Relaxed crystal structures

TiTa2W (F-43m), relaxed in r2SCAN:
{"group": "F-43m", "cell": {"a": 6.482}, "sites": [["Ti", "4a", 0, 0, 0], ["Ta", "4c", 0.25, 0.25, 0.25], ["Ta", "4b", 0.5, 0.5, 0.5], ["W", "4d", 0.75, 0.75, 0.75]]}

TiNb3 (Immm), relaxed in r2SCAN:
{"group": "Immm", "cell": {"a": 3.299, "b": 4.751, "c": 9.071}, "sites": [["Ti", "2a", 0, 0, 0], ["Nb", "4j", 0.5, 0, 0.2579], ["Nb", "2c", 0.5, 0.5, 0]]}

TiNb (Cmmm), relaxed in r2SCAN:
{"group": "Cmmm", "cell": {"a": 3.292, "b": 4.535, "c": 4.722}, "sites": [["Ti", "2a", 0, 0, 0], ["Nb", "2c", 0.5, 0, 0.5]]}

TiNb3 (R-3m), relaxed in r2SCAN:
{"group": "R-3m", "cell": {"a": 9.458, "c": 2.758}, "sites": [["Ti", "3a", 0, 0, 0], ["Nb", "9e", 0.5, 0, 0]]}

ZrTiNb (P3m1), relaxed in r2SCAN:
{"group": "P3m1", "cell": {"a": 4.727, "c": 3.036}, "sites": [["Zr", "1a", 0, 0, 0], ["Ti", "1b", "1/3", "2/3", 0.4176], ["Nb", "1c", "2/3", "1/3", 0.6021]]}

TiNb3 (P2/m), relaxed in r2SCAN:
{"group": "P2/m", "cell": {"a": 5.505, "b": 4.619, "c": 2.833, "beta": 99.3}, "sites": [["Ti", "1a", 0, 0, 0], ["Nb", "1g", 0.5, 0, 0.5], ["Nb", "2n", 0.2485, 0.5, 0.724]]}
